Relaxed surfaces of Sc2Te3 (C2/c)

Miller indices refer to the conventional cell with roughly a = 7.2 Å, b = 12.4 Å, c = 13.8 Å, beta = 100.0°. A slab's termination, or an adsorbate's site, needn't be the most stable one. Unless it was free, the lattice is the bulk crystal's, which may come from another functional.

A (101) slab (24 Sc and 36 Te atoms), relaxed in r2SCAN:
60
Lattice="12.4245 0 0 0 16.6348 0 0 0 20.7958" pbc="T T F"
Te 3.21 7.183 7.007
Te 3.002 15.5 7.007
Te 7.205 7.224 7.103
Te 11.432 15.541 7.103
Te 3.047 3.13 7.449
Te 11.502 3.155 7.436
Te 3.166 11.447 7.449
Te 7.135 11.472 7.436
Te 7.262 3.237 7.453
Te 11.388 7.162 7.494
Te 11.375 11.554 7.453
Te 7.249 15.48 7.494
Sc 1.018 0.864 7.587
Sc 5.222 5.244 7.589
Sc 5.195 9.181 7.587
Sc 0.99 13.561 7.589
Sc 9.291 5.232 7.729
Sc 9.345 13.549 7.729
Sc 1.076 5.271 7.756
Sc 5.136 13.588 7.756
Te 5.16 1.012 10.222
Te 1.052 9.33 10.222
Te 9.314 1.025 10.255
Sc 7.236 3.096 10.339
Te 9.323 9.342 10.255
Sc 11.4 11.413 10.339
Te 1.056 0.995 10.371
Sc 3.106 3.098 10.398
Te 5.156 5.2 10.425
Sc 11.389 7.256 10.398
Te 5.156 9.313 10.371
Sc 3.106 11.415 10.398
Te 1.056 13.517 10.425
Sc 7.248 15.574 10.398
Sc 11.4 3.1 10.457
Te 9.323 5.17 10.541
Sc 7.236 11.417 10.457
Te 9.314 13.488 10.541
Te 1.052 5.183 10.574
Te 5.16 13.5 10.574
Sc 5.136 0.925 13.04
Sc 1.076 9.242 13.04
Sc 9.345 0.964 13.067
Sc 9.291 9.281 13.067
Sc 0.99 0.952 13.207
Sc 5.195 5.332 13.208
Sc 5.222 9.269 13.207
Sc 1.018 13.649 13.208
Te 11.375 2.959 13.343
Te 3.166 3.066 13.347
Te 11.388 7.35 13.302
Te 7.262 11.276 13.343
Te 3.047 11.383 13.347
Te 7.249 15.668 13.302
Te 7.135 3.041 13.36
Te 11.502 11.358 13.36
Te 7.205 7.289 13.693
Te 11.432 15.606 13.693
Te 3.21 7.33 13.789
Te 3.002 15.647 13.789

A (101) slab with CO added as an adsorbate (1 C, 1 O, 24 Sc and 36 Te atoms), relaxed in r2SCAN with the first 40 atoms held:
62
Lattice="12.4245 0 0 0 16.6348 0 0 0 20.7958" pbc="T T F"
Te 3.21 7.183 5.757
Te 3.002 15.5 5.757
Te 7.205 7.224 5.853
Te 11.432 15.541 5.853
Te 3.047 3.13 6.199
Te 7.262 3.237 6.203
Te 11.502 3.155 6.186
Te 11.388 7.162 6.244
Te 3.166 11.447 6.199
Te 7.135 11.472 6.186
Te 11.375 11.554 6.203
Te 7.249 15.48 6.244
Sc 1.018 0.864 6.337
Sc 5.222 5.244 6.339
Sc 5.195 9.181 6.337
Sc 0.99 13.561 6.339
Sc 9.291 5.232 6.479
Sc 1.076 5.271 6.506
Sc 9.345 13.549 6.479
Sc 5.136 13.588 6.506
Te 5.16 1.012 8.972
Te 9.314 1.025 9.005
Te 1.052 9.33 8.972
Te 9.323 9.342 9.005
Te 1.056 0.995 9.121
Sc 3.106 3.098 9.148
Sc 7.236 3.096 9.089
Sc 11.389 7.256 9.148
Te 5.156 9.313 9.121
Sc 3.106 11.415 9.148
Sc 11.4 11.413 9.089
Sc 7.248 15.574 9.148
Sc 11.4 3.1 9.207
Te 5.156 5.2 9.175
Sc 7.236 11.417 9.207
Te 1.056 13.517 9.175
Te 1.052 5.183 9.324
Te 9.323 5.17 9.291
Te 5.16 13.5 9.324
Te 9.314 13.488 9.291
Sc 5.134 0.92 11.788
Sc 9.346 0.964 11.815
Sc 1.074 9.236 11.788
Sc 9.302 9.286 11.816
Sc 0.985 0.953 11.954
Sc 5.198 5.322 11.959
Sc 5.229 9.272 12.012
Sc 1.016 13.653 11.957
Te 7.13 3.038 12.114
Te 11.374 2.961 12.091
Te 3.166 3.065 12.094
Te 11.388 7.346 12.052
Te 7.292 11.293 12.092
Te 3.03 11.386 12.097
Te 11.507 11.354 12.113
Te 7.25 15.672 12.053
Te 11.428 15.608 12.445
Te 7.21 7.287 12.504
Te 3.209 7.317 12.568
Te 2.995 15.654 12.554
C 5.265 9.518 14.317
O 5.302 9.62 15.442

A (101) slab with CO added as an adsorbate (1 C, 1 O, 24 Sc and 36 Te atoms), relaxed in r2SCAN with the first 40 atoms held:
62
Lattice="12.4245 0 0 0 16.6348 0 0 0 20.7958" pbc="T T F"
Te 3.21 7.183 5.757
Te 3.002 15.5 5.757
Te 7.205 7.224 5.853
Te 11.432 15.541 5.853
Te 3.047 3.13 6.199
Te 7.262 3.237 6.203
Te 11.502 3.155 6.186
Te 11.388 7.162 6.244
Te 3.166 11.447 6.199
Te 7.135 11.472 6.186
Te 11.375 11.554 6.203
Te 7.249 15.48 6.244
Sc 1.018 0.864 6.337
Sc 5.222 5.244 6.339
Sc 5.195 9.181 6.337
Sc 0.99 13.561 6.339
Sc 9.291 5.232 6.479
Sc 1.076 5.271 6.506
Sc 9.345 13.549 6.479
Sc 5.136 13.588 6.506
Te 5.16 1.012 8.972
Te 9.314 1.025 9.005
Te 1.052 9.33 8.972
Te 9.323 9.342 9.005
Te 1.056 0.995 9.121
Sc 3.106 3.098 9.148
Sc 7.236 3.096 9.089
Sc 11.389 7.256 9.148
Te 5.156 9.313 9.121
Sc 3.106 11.415 9.148
Sc 11.4 11.413 9.089
Sc 7.248 15.574 9.148
Sc 11.4 3.1 9.207
Te 5.156 5.2 9.175
Sc 7.236 11.417 9.207
Te 1.056 13.517 9.175
Te 1.052 5.183 9.324
Te 9.323 5.17 9.291
Te 5.16 13.5 9.324
Te 9.314 13.488 9.291
Sc 5.133 0.918 11.789
Sc 9.343 0.964 11.815
Sc 1.086 9.238 11.784
Sc 5.218 9.265 11.946
Sc 9.293 9.281 11.867
Sc 0.984 0.95 11.954
Sc 5.181 5.321 11.954
Te 11.402 7.344 12.042
Sc 1.022 13.654 11.955
Te 7.125 3.036 12.116
Te 11.373 2.958 12.093
Te 3.161 3.061 12.093
Te 7.245 11.28 12.084
Te 3.05 11.382 12.092
Te 11.525 11.367 12.102
Te 7.248 15.668 12.053
Te 7.195 7.272 12.398
Te 11.427 15.605 12.437
Te 3.215 7.333 12.575
Te 2.994 15.654 12.573
O 9.417 9.415 14.385
C 9.457 9.44 15.515
